Relaxed structures from a DFT study of PF3 adsorbed on Ir(111) precovered with 5.6 CO per nm²

They can include metastable forms and reference structures, such as a clean host or a free molecule. Learned potentials proposed many of the starting structures, and made any amorphous part.

A slab (C9F3Ir150O9P), relaxed in rev-vdW-DF2 with the first 100 atoms held:
172
Lattice="13.643 0 0 -6.8215 11.8152 0 0 0 27.5" pbc="T T F"
Ir 1.364 0.788 6
Ir 4.093 0.788 6
Ir 6.821 0.788 6
Ir 9.55 0.788 6
Ir 12.279 0.788 6
Ir 0 3.151 6
Ir 2.729 3.151 6
Ir 5.457 3.151 6
Ir 8.186 3.151 6
Ir 10.914 3.151 6
Ir -1.364 5.514 6
Ir 1.364 5.514 6
Ir 4.093 5.514 6
Ir 6.822 5.514 6
Ir 9.55 5.514 6
Ir -2.729 7.877 6
Ir 0 7.877 6
Ir 2.729 7.877 6
Ir 5.457 7.877 6
Ir 8.186 7.877 6
Ir -4.093 10.24 6
Ir -1.364 10.24 6
Ir 1.364 10.24 6
Ir 4.093 10.24 6
Ir 6.822 10.24 6
Ir 0 0 8.228
Ir 2.729 0 8.228
Ir 5.457 0 8.228
Ir 8.186 0 8.228
Ir 10.914 0 8.228
Ir -1.364 2.363 8.228
Ir 1.364 2.363 8.228
Ir 4.093 2.363 8.228
Ir 6.822 2.363 8.228
Ir 9.55 2.363 8.228
Ir -2.729 4.726 8.228
Ir 0 4.726 8.228
Ir 2.729 4.726 8.228
Ir 5.457 4.726 8.228
Ir 8.186 4.726 8.228
Ir -4.093 7.089 8.228
Ir -1.364 7.089 8.228
Ir 1.364 7.089 8.228
Ir 4.093 7.089 8.228
Ir 6.821 7.089 8.228
Ir -5.457 9.452 8.228
Ir -2.729 9.452 8.228
Ir 0 9.452 8.228
Ir 2.729 9.452 8.228
Ir 5.457 9.452 8.228
Ir 0 1.575 10.456
Ir 2.729 1.575 10.456
Ir 5.457 1.575 10.456
Ir 8.186 1.575 10.456
Ir 10.914 1.575 10.456
Ir -1.364 3.938 10.456
Ir 1.364 3.938 10.456
Ir 4.093 3.938 10.456
Ir 6.822 3.938 10.456
Ir 9.55 3.938 10.456
Ir -2.729 6.301 10.456
Ir 0 6.301 10.456
Ir 2.729 6.301 10.456
Ir 5.457 6.301 10.456
Ir 8.186 6.301 10.456
Ir -4.093 8.665 10.456
Ir -1.364 8.665 10.456
Ir 1.364 8.665 10.456
Ir 4.093 8.665 10.456
Ir 6.821 8.665 10.456
Ir -5.457 11.027 10.456
Ir -2.729 11.027 10.456
Ir 0 11.027 10.456
Ir 2.729 11.027 10.456
Ir 5.457 11.027 10.456
Ir 1.364 0.788 12.684
Ir 4.093 0.788 12.684
Ir 6.821 0.788 12.684
Ir 9.55 0.788 12.684
Ir 12.279 0.788 12.684
Ir 0 3.151 12.684
Ir 2.729 3.151 12.684
Ir 5.457 3.151 12.684
Ir 8.186 3.151 12.684
Ir 10.914 3.151 12.684
Ir -1.364 5.514 12.684
Ir 1.364 5.514 12.684
Ir 4.093 5.514 12.684
Ir 6.822 5.514 12.684
Ir 9.55 5.514 12.684
Ir -2.729 7.877 12.684
Ir 0 7.877 12.684
Ir 2.729 7.877 12.684
Ir 5.457 7.877 12.684
Ir 8.186 7.877 12.684
Ir -4.093 10.24 12.684
Ir -1.364 10.24 12.684
Ir 1.364 10.24 12.684
Ir 4.093 10.24 12.684
Ir 6.822 10.24 12.684
Ir 2.739 0.008 14.936
Ir 5.442 -0.001 14.905
Ir 8.184 0.007 14.895
Ir -1.367 2.37 14.894
Ir 1.367 2.358 14.895
Ir 4.084 2.35 14.904
Ir 6.832 2.368 14.929
Ir 9.533 2.361 14.905
Ir -2.719 4.73 14.929
Ir -0.017 4.725 14.903
Ir 2.727 4.733 14.894
Ir 5.461 4.721 14.896
Ir 8.178 4.713 14.905
Ir -4.089 7.084 14.898
Ir -1.373 7.075 14.904
Ir 1.375 7.094 14.93
Ir 4.077 7.088 14.905
Ir 6.82 7.096 14.895
Ir 0.005 9.447 14.896
Ir 2.721 9.439 14.904
Ir -2.731 9.458 14.894
Ir 5.467 9.457 14.93
Ir 8.17 9.451 14.904
Ir 4.097 11.809 14.897
Ir 6.813 11.802 14.904
Ir -0.003 1.573 17.044
Ir 10.914 1.58 17.045
Ir 1.362 3.946 17.042
Ir 4.093 3.937 17.043
Ir 5.458 6.307 17.045
Ir 8.185 6.3 17.045
Ir -4.091 8.671 17.047
Ir -1.364 8.659 17.04
Ir -0.001 11.031 17.047
Ir 2.727 11.026 17.045
Ir 5.449 1.574 17.062
Ir 9.544 3.935 17.064
Ir -0.005 6.298 17.063
Ir 4.088 8.662 17.064
Ir -5.463 11.027 17.064
Ir 2.717 1.602 17.308
Ir 8.195 1.558 17.298
Ir -1.354 3.922 17.298
Ir 6.811 3.964 17.299
Ir -2.739 6.326 17.298
Ir 2.74 6.285 17.299
Ir 6.833 8.649 17.298
Ir 1.356 8.689 17.298
Ir -2.718 11.012 17.287
Ir 5.447 11.053 17.3
C 8.278 1.386 19.135
C 2.546 1.874 19.127
C -1.254 3.752 19.134
C 6.702 4.105 19.138
C 2.837 6.11 19.135
C -2.852 6.453 19.137
C 6.94 8.489 19.135
C 1.28 8.835 19.137
C 5.35 11.201 19.138
P -2.605 10.823 19.438
F -1.894 9.579 20.085
F 4.946 0.131 20.26
O 8.325 1.273 20.285
O 2.429 2.062 20.262
O -1.192 3.641 20.283
O 6.629 4.195 20.288
O 2.896 5.997 20.284
O -2.928 6.535 20.288
O 7.008 8.387 20.285
O 1.235 8.929 20.289
F -3.942 10.763 20.261
O 5.287 11.296 20.288

A slab (C9F3Ir150O9P), relaxed in rev-vdW-DF2 with the first 100 atoms held:
172
Lattice="13.643 0 0 -6.8215 11.8152 0 0 0 27.5" pbc="T T F"
Ir 1.364 0.788 6
Ir 4.093 0.788 6
Ir 6.821 0.788 6
Ir 9.55 0.788 6
Ir 12.279 0.788 6
Ir 0 3.151 6
Ir 2.729 3.151 6
Ir 5.457 3.151 6
Ir 8.186 3.151 6
Ir 10.914 3.151 6
Ir -1.364 5.514 6
Ir 1.364 5.514 6
Ir 4.093 5.514 6
Ir 6.822 5.514 6
Ir 9.55 5.514 6
Ir -2.729 7.877 6
Ir 0 7.877 6
Ir 2.729 7.877 6
Ir 5.457 7.877 6
Ir 8.186 7.877 6
Ir -4.093 10.24 6
Ir -1.364 10.24 6
Ir 1.364 10.24 6
Ir 4.093 10.24 6
Ir 6.822 10.24 6
Ir 0 0 8.228
Ir 2.729 0 8.228
Ir 5.457 0 8.228
Ir 8.186 0 8.228
Ir 10.914 0 8.228
Ir -1.364 2.363 8.228
Ir 1.364 2.363 8.228
Ir 4.093 2.363 8.228
Ir 6.822 2.363 8.228
Ir 9.55 2.363 8.228
Ir -2.729 4.726 8.228
Ir 0 4.726 8.228
Ir 2.729 4.726 8.228
Ir 5.457 4.726 8.228
Ir 8.186 4.726 8.228
Ir -4.093 7.089 8.228
Ir -1.364 7.089 8.228
Ir 1.364 7.089 8.228
Ir 4.093 7.089 8.228
Ir 6.821 7.089 8.228
Ir -5.457 9.452 8.228
Ir -2.729 9.452 8.228
Ir 0 9.452 8.228
Ir 2.729 9.452 8.228
Ir 5.457 9.452 8.228
Ir 0 1.575 10.456
Ir 2.729 1.575 10.456
Ir 5.457 1.575 10.456
Ir 8.186 1.575 10.456
Ir 10.914 1.575 10.456
Ir -1.364 3.938 10.456
Ir 1.364 3.938 10.456
Ir 4.093 3.938 10.456
Ir 6.822 3.938 10.456
Ir 9.55 3.938 10.456
Ir -2.729 6.301 10.456
Ir 0 6.301 10.456
Ir 2.729 6.301 10.456
Ir 5.457 6.301 10.456
Ir 8.186 6.301 10.456
Ir -4.093 8.665 10.456
Ir -1.364 8.665 10.456
Ir 1.364 8.665 10.456
Ir 4.093 8.665 10.456
Ir 6.821 8.665 10.456
Ir -5.457 11.027 10.456
Ir -2.729 11.027 10.456
Ir 0 11.027 10.456
Ir 2.729 11.027 10.456
Ir 5.457 11.027 10.456
Ir 1.364 0.788 12.684
Ir 4.093 0.788 12.684
Ir 6.821 0.788 12.684
Ir 9.55 0.788 12.684
Ir 12.279 0.788 12.684
Ir 0 3.151 12.684
Ir 2.729 3.151 12.684
Ir 5.457 3.151 12.684
Ir 8.186 3.151 12.684
Ir 10.914 3.151 12.684
Ir -1.364 5.514 12.684
Ir 1.364 5.514 12.684
Ir 4.093 5.514 12.684
Ir 6.822 5.514 12.684
Ir 9.55 5.514 12.684
Ir -2.729 7.877 12.684
Ir 0 7.877 12.684
Ir 2.729 7.877 12.684
Ir 5.457 7.877 12.684
Ir 8.186 7.877 12.684
Ir -4.093 10.24 12.684
Ir -1.364 10.24 12.684
Ir 1.364 10.24 12.684
Ir 4.093 10.24 12.684
Ir 6.822 10.24 12.684
Ir 2.737 0.007 14.936
Ir 5.443 0 14.902
Ir 8.186 0.004 14.894
Ir 1.372 2.355 14.894
Ir 4.086 2.351 14.901
Ir 6.837 2.371 14.933
Ir 9.527 2.363 14.919
Ir 12.268 2.363 14.888
Ir -2.737 4.739 14.916
Ir -0.004 4.73 14.886
Ir 2.732 4.732 14.888
Ir 5.462 4.723 14.897
Ir 8.191 4.706 14.932
Ir -4.085 7.075 14.907
Ir -1.369 7.085 14.894
Ir 1.382 7.097 14.927
Ir 4.082 7.088 14.902
Ir 6.827 7.091 14.9
Ir 0.007 9.447 14.891
Ir 2.726 9.441 14.903
Ir -2.732 9.458 14.894
Ir 5.469 9.453 14.928
Ir 8.17 9.451 14.907
Ir 4.097 11.811 14.897
Ir 6.816 11.8 14.903
Ir 10.939 1.581 17.049
Ir 4.087 3.936 17.041
Ir 1.337 3.95 17.048
Ir 5.456 6.308 17.045
Ir -1.36 8.666 17.033
Ir -0.007 11.018 17.041
Ir 2.732 11.02 17.045
Ir -0.021 1.597 17.055
Ir 5.439 1.572 17.058
Ir -1.334 3.93 17.058
Ir -0.004 6.278 17.057
Ir 8.183 6.312 17.057
Ir -4.091 8.67 17.053
Ir 4.089 8.66 17.063
Ir -5.462 11.027 17.066
Ir 8.174 1.526 17.291
Ir 2.707 1.603 17.301
Ir 9.571 3.936 17.273
Ir 6.783 3.958 17.293
Ir -2.708 6.337 17.302
Ir 2.737 6.282 17.297
Ir 1.358 8.684 17.294
Ir 6.836 8.65 17.299
Ir -2.725 11.013 17.29
Ir 5.448 11.058 17.302
C 8.133 1.216 19.113
C 2.526 1.886 19.118
C 9.721 3.842 19.112
C 6.568 4.057 19.127
C 2.844 6.109 19.133
C -2.599 6.535 19.135
C 6.941 8.492 19.136
C 1.289 8.833 19.134
C 5.346 11.189 19.141
P -2.608 10.854 19.443
F -1.849 9.647 20.101
F 4.898 0.198 20.251
O 8.098 1.009 20.251
O 2.399 2.083 20.251
O 9.812 3.776 20.262
O 6.43 4.117 20.273
O 2.911 5.995 20.281
O -2.525 6.67 20.28
O 7.009 8.389 20.286
O 1.249 8.929 20.285
F -3.942 10.752 20.265
O 5.279 11.275 20.292

A slab (C9F3Ir150O9P), relaxed in rev-vdW-DF2 with the first 100 atoms held:
172
Lattice="13.643 0 0 -6.8215 11.8152 0 0 0 27.5" pbc="T T F"
Ir 1.364 0.788 6
Ir 4.093 0.788 6
Ir 6.821 0.788 6
Ir 9.55 0.788 6
Ir 12.279 0.788 6
Ir 0 3.151 6
Ir 2.729 3.151 6
Ir 5.457 3.151 6
Ir 8.186 3.151 6
Ir 10.914 3.151 6
Ir -1.364 5.514 6
Ir 1.364 5.514 6
Ir 4.093 5.514 6
Ir 6.822 5.514 6
Ir 9.55 5.514 6
Ir -2.729 7.877 6
Ir 0 7.877 6
Ir 2.729 7.877 6
Ir 5.457 7.877 6
Ir 8.186 7.877 6
Ir -4.093 10.24 6
Ir -1.364 10.24 6
Ir 1.364 10.24 6
Ir 4.093 10.24 6
Ir 6.822 10.24 6
Ir 0 0 8.228
Ir 2.729 0 8.228
Ir 5.457 0 8.228
Ir 8.186 0 8.228
Ir 10.914 0 8.228
Ir -1.364 2.363 8.228
Ir 1.364 2.363 8.228
Ir 4.093 2.363 8.228
Ir 6.822 2.363 8.228
Ir 9.55 2.363 8.228
Ir -2.729 4.726 8.228
Ir 0 4.726 8.228
Ir 2.729 4.726 8.228
Ir 5.457 4.726 8.228
Ir 8.186 4.726 8.228
Ir -4.093 7.089 8.228
Ir -1.364 7.089 8.228
Ir 1.364 7.089 8.228
Ir 4.093 7.089 8.228
Ir 6.821 7.089 8.228
Ir -5.457 9.452 8.228
Ir -2.729 9.452 8.228
Ir 0 9.452 8.228
Ir 2.729 9.452 8.228
Ir 5.457 9.452 8.228
Ir 0 1.575 10.456
Ir 2.729 1.575 10.456
Ir 5.457 1.575 10.456
Ir 8.186 1.575 10.456
Ir 10.914 1.575 10.456
Ir -1.364 3.938 10.456
Ir 1.364 3.938 10.456
Ir 4.093 3.938 10.456
Ir 6.822 3.938 10.456
Ir 9.55 3.938 10.456
Ir -2.729 6.301 10.456
Ir 0 6.301 10.456
Ir 2.729 6.301 10.456
Ir 5.457 6.301 10.456
Ir 8.186 6.301 10.456
Ir -4.093 8.665 10.456
Ir -1.364 8.665 10.456
Ir 1.364 8.665 10.456
Ir 4.093 8.665 10.456
Ir 6.821 8.665 10.456
Ir -5.457 11.027 10.456
Ir -2.729 11.027 10.456
Ir 0 11.027 10.456
Ir 2.729 11.027 10.456
Ir 5.457 11.027 10.456
Ir 1.364 0.788 12.684
Ir 4.093 0.788 12.684
Ir 6.821 0.788 12.684
Ir 9.55 0.788 12.684
Ir 12.279 0.788 12.684
Ir 0 3.151 12.684
Ir 2.729 3.151 12.684
Ir 5.457 3.151 12.684
Ir 8.186 3.151 12.684
Ir 10.914 3.151 12.684
Ir -1.364 5.514 12.684
Ir 1.364 5.514 12.684
Ir 4.093 5.514 12.684
Ir 6.822 5.514 12.684
Ir 9.55 5.514 12.684
Ir -2.729 7.877 12.684
Ir 0 7.877 12.684
Ir 2.729 7.877 12.684
Ir 5.457 7.877 12.684
Ir 8.186 7.877 12.684
Ir -4.093 10.24 12.684
Ir -1.364 10.24 12.684
Ir 1.364 10.24 12.684
Ir 4.093 10.24 12.684
Ir 6.822 10.24 12.684
Ir 2.73 0.013 14.947
Ir 8.184 0.006 14.894
Ir 13.637 0.002 14.941
Ir -1.359 2.352 14.9
Ir 1.363 2.353 14.907
Ir 4.092 2.354 14.896
Ir 6.832 2.368 14.926
Ir 9.535 2.357 14.907
Ir -2.734 4.737 14.905
Ir 0.003 4.724 14.885
Ir 2.726 4.727 14.894
Ir 5.46 4.723 14.894
Ir 8.173 4.713 14.9
Ir -4.083 7.083 14.9
Ir -1.373 7.082 14.899
Ir 1.38 7.097 14.929
Ir 4.079 7.087 14.9
Ir 6.823 7.099 14.897
Ir 0.005 9.446 14.896
Ir 2.723 9.442 14.903
Ir 5.469 9.449 14.922
Ir -2.732 9.461 14.893
Ir 8.168 9.463 14.912
Ir -1.383 11.813 14.905
Ir 4.103 11.811 14.896
Ir 10.902 1.595 17.049
Ir 4.103 3.945 17.041
Ir 1.347 3.963 17.047
Ir 5.458 6.304 17.044
Ir 8.191 6.295 17.046
Ir -4.086 8.664 17.049
Ir -1.364 8.652 17.037
Ir -0.001 11.026 17.044
Ir 2.717 11.027 17.044
Ir 5.459 1.572 17.056
Ir 9.559 3.939 17.06
Ir -1.371 3.956 17.056
Ir -0.015 6.28 17.061
Ir 4.086 8.651 17.056
Ir -5.453 11.014 17.08
Ir -0.029 1.607 17.289
Ir 2.752 1.603 17.292
Ir 8.198 1.558 17.297
Ir 6.814 3.965 17.298
Ir -2.727 6.298 17.312
Ir 2.737 6.282 17.299
Ir 6.839 8.642 17.299
Ir 1.353 8.685 17.299
Ir -2.718 11.003 17.293
Ir 5.423 11.027 17.291
C 8.275 1.387 19.134
C -0.142 1.789 19.124
C 2.863 1.957 19.103
C 6.712 4.109 19.137
C 2.836 6.117 19.136
C 6.979 8.466 19.133
C 1.266 8.839 19.137
C 5.155 10.958 19.119
C -2.748 6.295 19.156
P -2.609 10.779 19.442
F -2.048 9.453 20.073
O 2.941 2.199 20.232
O 8.321 1.273 20.283
O -0.229 1.905 20.271
O 6.644 4.202 20.287
O 2.896 6.009 20.285
O -2.764 6.293 20.311
O 7.075 8.348 20.279
O 1.208 8.939 20.287
F -3.938 10.87 20.275
O 4.979 10.909 20.261
F -1.742 11.796 20.265
